Relaxed surfaces of Zn2Ga (I4/mmm)

Miller indices refer to the conventional cell with roughly a = 3.6 Å, c = 7.6 Å. A slab's termination, or an adsorbate's site, needn't be the most stable one. Unless it was free, the lattice is the bulk crystal's, which may come from another functional.

A (001) slab (8 Ga and 16 Zn atoms), relaxed in r2SCAN+rVV10:
24
Lattice="3.5725 0 0 0 7.145 0 0 0 28.6986" pbc="T T F"
Ga 0 0 6.776
Zn 1.786 1.642 8.008
Zn 1.786 5.503 8.008
Zn 0 3.572 8.972
Zn 0 0 9.418
Ga 1.786 1.812 10.575
Ga 1.786 5.333 10.575
Zn 0 3.572 11.697
Zn 0 0 11.893
Zn 1.786 1.813 13.102
Zn 1.786 5.332 13.102
Ga 0 3.572 14.293
Ga 0 0 14.405
Zn 1.786 1.759 15.597
Zn 1.786 5.386 15.597
Zn 0 3.572 16.806
Zn 0 0 17.002
Ga 1.786 1.761 18.124
Ga 1.786 5.384 18.124
Zn 0 3.572 19.281
Zn 0 0 19.726
Zn 1.786 1.931 20.691
Zn 1.786 5.214 20.691
Ga 0 3.572 21.923

A (110) slab (6 Ga and 12 Zn atoms), relaxed in r2SCAN+rVV10:
18
Lattice="4.4716 0 0 -1.6174 4.1688 0 0 0 26.5707" pbc="T T F"
Zn 2.438 1.392 7.035
Zn 0.416 2.777 7.035
Ga 0 0 7.061
Zn 3.46 0.692 9.505
Zn -0.606 3.477 9.505
Ga 1.427 2.084 9.568
Ga 0 0 11.944
Zn 2.437 1.393 12.052
Zn 0.417 2.776 12.052
Zn 3.461 0.692 14.519
Zn -0.607 3.477 14.519
Ga 1.427 2.084 14.626
Ga 0 0 17.002
Zn 2.438 1.392 17.066
Zn 0.416 2.777 17.066
Zn 3.46 0.692 19.536
Ga 1.427 2.084 19.509
Zn -0.606 3.477 19.536

A (113) slab (24 Ga and 48 Zn atoms), relaxed in r2SCAN+rVV10 with the first 24 atoms held:
72
Lattice="5.0523 0 0 0 21.1553 0 0 0 23.6412" pbc="T T F"
Ga 2.526 3.338 10.499
Zn 0 6.868 10.503
Zn 2.526 10.386 10.495
Ga 0 13.916 10.499
Zn 2.526 17.446 10.503
Zn 0 20.963 10.495
Zn 2.526 0.674 11.384
Zn 0 4.192 11.376
Ga 2.526 7.722 11.38
Zn 0 11.252 11.384
Zn 2.526 14.77 11.376
Ga 0 18.3 11.38
Ga 0 1.528 12.261
Zn 2.526 5.058 12.265
Zn 0 8.576 12.257
Ga 2.526 12.106 12.261
Zn 0 15.636 12.265
Zn 2.526 19.154 12.257
Zn 2.526 2.382 13.138
Ga 0 5.912 13.142
Zn 2.526 9.442 13.147
Zn 0 12.96 13.138
Ga 2.526 16.49 13.142
Zn 0 20.02 13.147
Ga 1.808 7.183 7.207
Ga 0.718 17.762 7.208
Zn 3.164 5.086 7.251
Zn 4.416 15.663 7.252
Zn 4.487 2.988 7.414
Zn 3.093 13.564 7.413
Ga 0.785 0.757 7.453
Ga 1.739 11.334 7.454
Zn 1.995 2.931 7.755
Zn 0.532 13.509 7.753
Zn 4.374 7.327 7.9
Zn 3.205 17.904 7.9
Zn 2.841 9.272 8.189
Zn 4.736 19.851 8.188
Ga 0.531 5.092 8.534
Ga 1.995 15.669 8.532
Zn 3.333 0.918 8.625
Zn 4.244 11.495 8.622
Ga 0.344 9.299 9.453
Ga 2.181 19.875 9.453
Zn 2.712 5.906 9.722
Zn 4.866 16.483 9.722
Zn 0.223 2.311 9.782
Zn 2.303 12.889 9.782
Zn 4.866 3.345 13.919
Zn 2.303 6.939 13.86
Zn 2.712 13.923 13.919
Zn 0.223 17.517 13.86
Ga 0.344 10.53 14.188
Ga 2.181 21.108 14.189
Zn 4.244 8.333 15.019
Zn 3.333 18.91 15.016
Ga 1.995 4.159 15.109
Ga 0.531 14.736 15.107
Zn 2.841 10.556 15.453
Zn 4.736 21.133 15.453
Zn 3.205 1.924 15.741
Zn 4.374 12.501 15.742
Zn 0.532 6.319 15.888
Zn 1.995 16.897 15.886
Zn 3.093 6.264 16.228
Ga 1.739 8.494 16.187
Zn 4.487 16.84 16.227
Ga 0.785 19.071 16.188
Ga 0.718 2.066 16.433
Zn 4.416 4.165 16.389
Ga 1.808 12.645 16.434
Zn 3.164 14.742 16.39

A (217) slab (12 Ga and 24 Zn atoms), relaxed in r2SCAN+rVV10 with the first 14 atoms held:
36
Lattice="6.7469 0 0 -0.9458 7.9322 0 0 0 24.2154" pbc="T T F"
Zn -0.417 3.973 10.206
Zn 3.759 2.862 10.49
Ga 1.198 1.752 10.788
Zn 5.384 0.642 11.086
Zn 1.867 7.463 11.37
Ga -0.694 6.353 11.668
Zn 3.492 5.243 11.966
Zn 0.922 4.132 12.249
Ga 5.107 3.022 12.548
Zn 2.546 1.913 12.846
Zn -0.024 0.802 13.129
Ga 3.216 7.624 13.428
Zn 0.655 6.514 13.726
Zn 4.831 5.403 14.009
Ga 4.468 5.862 6.976
Zn 2.403 4.078 7.636
Zn 0.1 5.284 7.867
Zn 2.288 6.876 7.907
Zn 0.456 2.404 8.14
Ga 4.833 3.406 8.14
Ga 5.241 0.601 8.42
Zn 2.809 1.547 8.41
Zn 0.082 7.645 9.12
Zn 4.495 6.134 9.671
Ga 1.867 5.244 10.018
Ga 2.547 4.132 14.198
Zn -0.081 3.242 14.545
Zn 4.331 1.731 15.096
Ga 0.119 0.842 15.796
Zn 1.604 7.829 15.805
Ga -0.42 5.97 16.076
Zn 3.958 6.972 16.076
Zn 2.126 2.5 16.308
Zn 4.314 4.092 16.348
Zn 2.011 5.298 16.579
Ga -0.054 3.514 17.239

A (102) slab (28 Ga and 56 Zn atoms), relaxed in r2SCAN+rVV10:
84
Lattice="7.145 0 0 0 10.2716 0 0 0 31.9059" pbc="T T F"
Ga 0 9.731 7.42
Zn 3.572 5.746 7.803
Ga 1.855 3.73 7.946
Ga 5.29 3.73 7.946
Zn 1.362 7.637 7.991
Zn 5.783 7.637 7.991
Zn 0 5.495 8.186
Zn 3.572 1.853 8.26
Zn 0 1.763 8.409
Zn 2.259 10.021 8.614
Zn 4.886 10.021 8.614
Ga 3.572 7.813 9.33
Zn 1.946 5.576 10.003
Zn 5.199 5.576 10.003
Zn 0 3.59 10.207
Zn 3.572 3.523 10.262
Ga 0 7.359 10.406
Zn 0 9.885 10.358
Ga 1.943 1.399 10.649
Ga 5.202 1.399 10.649
Zn 3.572 9.562 11.188
Zn 2.176 7.384 11.788
Zn 4.969 7.384 11.788
Ga 0 5.137 12.223
Ga 3.572 5.139 12.221
Zn 1.821 3.121 12.473
Zn 5.324 3.121 12.473
Zn 0 1.126 12.552
Zn 3.572 0.93 13.032
Ga 1.555 9.315 13.215
Ga 5.59 9.315 13.215
Zn 0 7.145 13.69
Zn 3.572 6.89 14.036
Zn 1.774 4.859 14.284
Zn 5.371 4.859 14.284
Ga 0 2.724 14.592
Ga 3.572 2.77 14.679
Zn 1.767 0.613 15.167
Zn 5.378 0.613 15.167
Zn 3.572 8.886 15.424
Zn 0 8.836 15.547
Ga 1.671 6.71 15.953
Ga 5.474 6.71 15.953
Zn 0 4.584 16.359
Zn 3.572 4.534 16.482
Zn 1.767 2.535 16.739
Zn 5.378 2.535 16.739
Ga 3.572 0.378 17.227
Ga 0 0.423 17.314
Zn 1.774 8.56 17.622
Zn 5.371 8.56 17.622
Zn 3.572 6.529 17.87
Zn 0 6.274 18.216
Ga 1.555 4.104 18.691
Ga 5.59 4.104 18.691
Zn 3.572 2.217 18.874
Zn 1.821 0.027 19.432
Zn 5.324 0.027 19.432
Zn 0 2.021 19.354
Ga 0 8.283 19.682
Ga 3.572 8.281 19.685
Zn 2.176 6.035 20.118
Zn 4.969 6.035 20.118
Zn 3.572 3.858 20.718
Ga 1.943 1.748 21.257
Ga 5.202 1.748 21.257
Zn 0 3.535 21.548
Ga 0 6.06 21.5
Zn 3.572 9.896 21.644
Zn 0 9.829 21.699
Zn 1.946 7.843 21.902
Zn 5.199 7.843 21.902
Ga 3.572 5.606 22.576
Zn 2.259 3.398 23.292
Zn 4.886 3.398 23.292
Zn 0 1.385 23.497
Zn 3.572 1.294 23.646
Zn 0 7.925 23.72
Zn 1.362 5.782 23.915
Zn 5.783 5.782 23.915
Ga 1.855 9.689 23.96
Ga 5.29 9.689 23.96
Zn 3.572 7.673 24.103
Ga 0 3.688 24.486

A (215) slab (20 Ga and 40 Zn atoms), relaxed in r2SCAN+rVV10 with the first 22 atoms held:
60
Lattice="6.7469 0 0 -2.7114 12.8762 0 0 0 24.781" pbc="T T F"
Zn -0.669 4.464 10.579
Zn 1.348 10.902 10.579
Zn 3.507 5.55 10.949
Zn -1.222 11.988 10.949
Ga 5.675 0.204 11.306
Ga 0.946 6.642 11.306
Zn 3.114 1.296 11.663
Zn -1.615 7.734 11.663
Zn 0.543 2.381 12.033
Zn 2.561 8.82 12.033
Ga 4.729 3.474 12.39
Ga 0 9.912 12.39
Zn 2.168 4.566 12.748
Zn 4.186 11.004 12.748
Zn -0.403 5.651 13.118
Zn 1.615 12.09 13.118
Ga 1.766 0.306 13.475
Ga 3.783 6.744 13.475
Zn 5.951 1.398 13.832
Zn 1.222 7.836 13.832
Zn 3.381 2.483 14.202
Zn -1.348 8.921 14.202
Ga 0.031 0.607 6.997
Zn 4.394 1.405 7.583
Zn 1.911 2.158 7.659
Zn 2.833 9.49 7.7
Zn -1.91 11.035 7.811
Ga 0.492 10.108 7.88
Zn 3.729 3.808 8.042
Zn -1.637 8.453 8.049
Ga -0.305 3.511 8.097
Ga 3.99 6.187 8.317
Zn 2.563 12.059 8.647
Ga -0.063 12.634 8.714
Zn -0.3 6.391 9.002
Zn 2.498 7.726 9.617
Zn 0.582 1.201 9.692
Zn 4.799 2.291 10.024
Zn -0.011 8.771 10.024
Ga 2.055 3.444 10.186
Ga 4.022 9.937 10.263
Ga 0.707 3.449 14.518
Ga 2.674 9.942 14.595
Zn 4.74 4.615 14.757
Zn -0.07 11.094 14.757
Zn 4.147 12.184 15.089
Zn 2.231 5.66 15.164
Zn 5.029 6.995 15.779
Ga 4.792 0.751 16.067
Zn 2.166 1.327 16.134
Ga 0.739 7.199 16.464
Zn -0.381 4.933 16.732
Zn 1 9.578 16.739
Ga -1.713 9.875 16.684
Ga 4.237 3.278 16.901
Zn -0.108 2.351 16.97
Zn 1.897 3.896 17.081
Zn 2.818 11.228 17.122
Zn 0.336 11.981 17.198
Ga -2.049 12.779 17.784

A (114) slab (10 Ga and 20 Zn atoms), relaxed in r2SCAN+rVV10 with the first 12 atoms held:
30
Lattice="5.0523 0 0 2.5261 6.2561 0 0 0 28.3513" pbc="T T F"
Zn 5.052 3.034 11.439
Ga 5.052 0.272 11.941
Zn 2.526 3.766 12.442
Zn 2.526 0.994 12.929
Ga 5.052 4.488 13.431
Zn 5.052 1.726 13.932
Zn 2.526 5.21 14.419
Ga 2.526 2.448 14.921
Zn 5.052 5.942 15.422
Zn 5.052 3.17 15.909
Ga 5.052 0.408 16.41
Zn 2.526 3.902 16.912
Ga 5.052 0.031 7.437
Zn 5.052 2.62 7.495
Zn 2.526 3.755 7.697
Zn 2.526 1.287 7.761
Ga 5.052 5.036 8.221
Zn 5.052 1.328 9.672
Zn 2.526 5 9.942
Ga 2.526 2.422 10.244
Zn 5.052 5.929 10.697
Zn 2.526 1.007 17.654
Ga 5.052 4.514 18.108
Zn 5.052 1.936 18.409
Zn 2.526 5.608 18.68
Ga 2.526 1.9 20.13
Zn 5.052 5.649 20.59
Zn 5.052 3.181 20.655
Ga 5.052 0.649 20.914
Zn 2.526 4.316 20.856

A (107) slab (22 Ga and 44 Zn atoms), relaxed in r2SCAN+rVV10 with the first 24 atoms held:
66
Lattice="7.145 0 0 -1.7862 13.0368 0 0 0 25.0619" pbc="T T F"
Ga 0 5.515 10.672
Ga 3.572 5.515 10.672
Zn 1.786 0.029 11.014
Zn 5.359 0.029 11.014
Zn 1.786 7.575 11.34
Zn 5.359 7.575 11.34
Ga 0 2.088 11.683
Ga 3.572 2.088 11.683
Zn 0 9.639 12.025
Zn 3.572 9.639 12.025
Zn 1.786 4.148 12.351
Zn 5.359 4.148 12.351
Ga 1.786 11.699 12.694
Ga 5.359 11.699 12.694
Zn 0 6.213 13.037
Zn 3.572 6.213 13.037
Zn 1.786 0.722 13.362
Zn 5.359 0.722 13.362
Ga 1.786 8.272 13.705
Ga 5.359 8.272 13.705
Zn 0 2.786 14.048
Zn 3.572 2.786 14.048
Zn 0 10.332 14.373
Zn 3.572 10.332 14.373
Zn 0.409 3.11 7.082
Ga 2.813 3.031 7.242
Ga 5.212 2.873 7.382
Zn 1.685 5.267 7.747
Ga 1.459 0.9 7.821
Zn -0.679 5.196 8.132
Zn 4.053 5.19 8.147
Zn 1.919 9.642 8.111
Zn 0.523 7.475 8.201
Ga 3.23 12.008 8.321
Zn 0.732 11.902 8.547
Zn 2.853 7.346 8.843
Zn 5.32 7.355 8.81
Zn 3.773 1.306 9.202
Zn 6.507 1.425 9.166
Ga -0.379 9.56 9.447
Zn 5.485 11.889 9.444
Ga 4.118 9.567 9.535
Zn 1.728 3.107 9.882
Zn 5.263 3.571 9.957
Zn 1.868 10.708 10.492
Ga 4.978 4.754 14.839
Ga 1.855 5.005 14.932
Zn 1.524 12.379 15.132
Zn -1.529 12.361 15.214
Zn 3.624 7.085 15.406
Ga 5.47 1.755 15.566
Zn -0.349 6.255 15.722
Ga 1.74 1.547 15.869
Zn -1.089 8.83 16.125
Zn 1.354 7.967 16.264
Zn 0.256 3.63 16.559
Ga 3.539 11.582 16.626
Zn 3.38 3.347 16.681
Zn 0.947 10.366 16.883
Ga 3.455 9.143 17.124
Zn 4.022 0.704 17.459
Zn 5.279 4.892 17.485
Zn 6.681 0.443 17.62
Ga 0.042 12.529 17.715
Ga 4.976 7.259 17.82
Zn 5.566 2.593 18.112

A (213) slab (20 Ga and 40 Zn atoms), relaxed in r2SCAN+rVV10 with the first 18 atoms held:
60
Lattice="8.4289 0 0 3.2302 8.3394 0 0 0 27.3449" pbc="T T F"
Zn 1.192 1.948 12.336
Zn 4.007 1.956 12.329
Ga 6.814 1.952 12.333
Zn 2.807 6.117 12.336
Zn 5.622 6.126 12.329
Ga 8.429 6.122 12.333
Zn 0.12 0.197 13.669
Ga 2.927 0.192 13.672
Zn 5.734 0.188 13.676
Zn 1.735 4.366 13.669
Ga 4.543 4.362 13.672
Zn 7.35 4.358 13.676
Zn 3.463 2.598 15.016
Zn 6.278 2.607 15.009
Ga 9.085 2.603 15.012
Zn 5.078 6.768 15.016
Zn 7.893 6.777 15.009
Ga 10.7 6.772 15.012
Ga 5.104 5.183 7.368
Zn 2.296 5.217 7.729
Zn 7.973 5.247 7.653
Ga 3.802 7.389 8.043
Zn 6.62 7.36 8.02
Zn 9.435 7.376 8.122
Ga 9.228 3.116 8.342
Zn 3.65 3.194 8.511
Zn 6.377 3.19 8.508
Zn 2.075 1.018 9.02
Ga 4.821 1.005 9.007
Zn 7.655 1.06 9.076
Zn 3.849 5.567 9.967
Ga 6.602 5.585 9.973
Zn 9.448 5.576 10.033
Zn 8.042 3.503 10.784
Ga 2.436 3.601 10.936
Ga 3.815 8.048 10.937
Zn 9.438 8.06 10.914
Zn 5.266 3.647 11.016
Zn 6.648 8.074 10.955
Zn 2.204 0.908 16.329
Ga 5.034 0.954 16.409
Zn 4.052 4.82 16.39
Ga 6.885 4.846 16.408
Zn 9.691 4.834 16.431
Zn 7.857 1.051 16.561
Zn 9.681 7.318 17.312
Ga 4.098 7.309 17.372
Zn 6.851 7.327 17.378
Ga 2.649 3.549 18.338
Zn 5.395 3.536 18.325
Zn 8.244 3.494 18.269
Zn 1.093 1.365 18.837
Zn 3.82 1.36 18.834
Ga 6.671 1.438 19.003
Zn 9.694 5.518 19.223
Zn 4.081 5.534 19.325
Ga 6.898 5.505 19.302
Zn 8.404 7.677 19.616
Zn 11.156 7.647 19.692
Ga 5.596 7.711 19.977

A (107) slab (22 Ga and 44 Zn atoms), relaxed in r2SCAN+rVV10 with the first 24 atoms held:
66
Lattice="7.145 0 0 -1.7862 13.0368 0 0 0 24.7193" pbc="T T F"
Ga 0 5.515 10.672
Ga 3.572 5.515 10.672
Zn 1.786 0.029 11.014
Zn 5.359 0.029 11.014
Zn 1.786 7.575 11.34
Zn 5.359 7.575 11.34
Ga 0 2.088 11.683
Ga 3.572 2.088 11.683
Zn 0 9.639 12.025
Zn 3.572 9.639 12.025
Zn 1.786 4.148 12.351
Zn 5.359 4.148 12.351
Ga 1.786 11.699 12.694
Ga 5.359 11.699 12.694
Zn 0 6.213 13.037
Zn 3.572 6.213 13.037
Zn 1.786 0.722 13.362
Zn 5.359 0.722 13.362
Ga 1.786 8.272 13.705
Ga 5.359 8.272 13.705
Zn 0 2.786 14.048
Zn 3.572 2.786 14.048
Zn 0 10.332 14.373
Zn 3.572 10.332 14.373
Ga 3.839 6.533 7.144
Zn 2.521 8.678 7.278
Zn 3.884 10.908 7.392
Zn 5.146 8.734 7.511
Ga 1.078 2.316 7.689
Zn 2.466 4.49 7.696
Zn 1.507 10.872 7.685
Ga -0.88 10.999 7.754
Zn 2.239 0.139 8.194
Zn 0.07 4.621 8.238
Ga 2.889 12.973 8.512
Zn 4.763 4.502 8.605
Zn 1.587 6.788 8.843
Zn 3.551 2.252 8.873
Zn 5.92 6.839 8.88
Zn 7.102 0.003 9.086
Zn 6.077 2.389 9.207
Ga 0.246 9.074 9.367
Ga 3.585 8.619 9.694
Zn 1.621 3.362 10.086
Zn 5.41 10.695 10.307
Zn 1.983 11.013 10.265
Ga 5.468 5.052 14.727
Ga 1.909 4.829 14.77
Zn 5.243 12.686 15.215
Zn 3.562 7.045 15.421
Zn 0.167 7.17 15.436
Ga 2.046 11.898 15.528
Zn 4.906 1.318 15.803
Zn 5.122 9.226 16.041
Zn 2.133 0.597 16.065
Zn 2.001 9.199 16.212
Zn 0.231 2.17 16.518
Ga 2.81 2.994 16.62
Ga -0.234 11.076 16.823
Ga 5.384 3.695 16.992
Zn 0.721 4.737 17.183
Zn 5.688 6.286 17.202
Zn 3.251 5.395 17.525
Zn 1.369 7.145 17.832
Ga 3.812 7.981 18.016
Ga -0.526 8.772 18.121

A (116) slab (20 Ga and 40 Zn atoms), relaxed in r2SCAN+rVV10 with the first 24 atoms held:
60
Lattice="8.4289 0 0 0 10.1046 0 0 0 23.9027" pbc="T T F"
Ga 0.959 2.526 10.293
Zn 3.766 2.526 10.287
Zn 6.581 2.526 10.298
Ga 0.959 7.578 10.293
Zn 3.766 7.578 10.287
Zn 6.581 7.578 10.298
Zn 1.495 0 11.393
Zn 4.31 0 11.404
Ga 7.117 0 11.398
Zn 1.495 5.052 11.393
Zn 4.31 5.052 11.404
Ga 7.117 5.052 11.398
Zn 2.038 2.526 12.51
Ga 4.845 2.526 12.504
Zn 7.652 2.526 12.499
Zn 2.038 7.578 12.51
Ga 4.845 7.578 12.504
Zn 7.652 7.578 12.499
Ga 2.574 0 13.61
Zn 5.381 0 13.605
Zn 8.196 0 13.615
Ga 2.574 5.052 13.61
Zn 5.381 5.052 13.605
Zn 8.196 5.052 13.615
Ga 5.584 5.705 6.547
Zn 3.143 5.936 6.511
Zn 0.735 6.222 6.758
Zn 1.48 3.841 7.094
Ga 7.394 4.166 7.056
Zn 3.972 3.708 7.365
Ga 5.532 1.969 8.001
Zn 8.196 1.961 8.028
Zn 2.473 7.886 7.987
Ga 7.927 7.898 7.984
Zn 2.448 1.785 8.149
Zn 5.199 7.695 8.055
Zn 0.968 9.919 8.847
Zn 6.666 9.967 8.81
Ga 3.915 9.919 8.861
Zn 5.796 5.067 9.163
Zn 0.135 5.228 9.211
Ga 2.902 5.335 9.221
Ga 0.483 2.558 14.583
Zn 6.266 7.963 14.56
Zn 3.207 2.369 14.716
Zn 5.815 2.32 14.775
Ga 0.24 7.149 15.144
Zn 4.152 6.411 15.358
Zn 2.413 8.244 15.485
Zn 0.677 0.141 16.036
Ga 6.514 0.072 15.983
Zn 2.623 4.568 16.207
Ga 5.603 4.373 16.306
Zn 8.356 4.673 16.284
Zn 3.195 0.36 16.488
Zn 6.585 6.617 16.684
Zn 7.39 2.286 16.817
Ga 4.768 8.456 16.798
Zn 1.5 2.457 17.003
Ga 4.14 2.554 17.268

A (213) slab (20 Ga and 40 Zn atoms), relaxed in r2SCAN+rVV10 with the first 24 atoms held:
60
Lattice="4.4716 0 0 -1.6174 15.7197 0 0 0 26.0051" pbc="T T F"
Ga 0.19 0.777 10.993
Zn 3.652 3.396 10.996
Zn 2.627 6.018 10.99
Ga 1.617 8.637 10.993
Zn 0.607 11.256 10.996
Zn -0.417 13.878 10.99
Zn 2.225 0.408 12.336
Zn 1.2 3.03 12.329
Ga 0.19 5.649 12.333
Zn -0.82 8.268 12.336
Zn 2.627 10.89 12.329
Ga 1.617 13.509 12.333
Zn 4.245 0.041 13.669
Ga 3.235 2.66 13.672
Zn 2.225 5.279 13.676
Zn 1.2 7.901 13.669
Ga 0.19 10.52 13.672
Zn -0.82 13.139 13.676
Zn 0.798 2.291 15.016
Zn -0.227 4.913 15.009
Ga 3.235 7.532 15.012
Zn 2.225 10.151 15.016
Zn 1.2 12.772 15.009
Ga 0.19 15.391 15.012
Zn 1.573 4.045 7.02
Ga 0.25 8.805 7.034
Ga 2.702 1.807 7.082
Zn 0.57 6.313 7.081
Zn 2.395 15.36 7.309
Zn 0.181 11.395 7.455
Zn 2.362 12.715 7.519
Zn 2.433 10.058 7.724
Ga 0.133 14.131 7.79
Zn 3.811 4.334 8.286
Ga 2.738 7.272 8.251
Zn 0.439 1.851 8.445
Zn 2.547 1.2 9.706
Zn 0.459 6.591 9.729
Zn -0.509 9.232 9.734
Ga 1.53 4 9.758
Ga 2.925 11.773 9.83
Zn 1.859 14.307 9.788
Zn 2.993 1.867 16.219
Ga 1.926 4.399 16.175
Ga -1.148 12.172 16.248
Zn 0.889 6.939 16.272
Zn -0.078 9.58 16.275
Zn 2.305 14.975 16.301
Zn -0.06 14.327 17.562
Zn 1.041 11.847 17.721
Ga 2.114 8.906 17.752
Ga 0.251 2.046 18.217
Zn 2.424 6.12 18.278
Zn 2.495 3.463 18.487
Zn 0.205 4.784 18.546
Zn 2.461 0.818 18.699
Zn -0.189 9.865 18.923
Ga 2.148 14.369 18.925
Ga 0.135 7.373 18.973
Zn -1.192 12.133 18.986
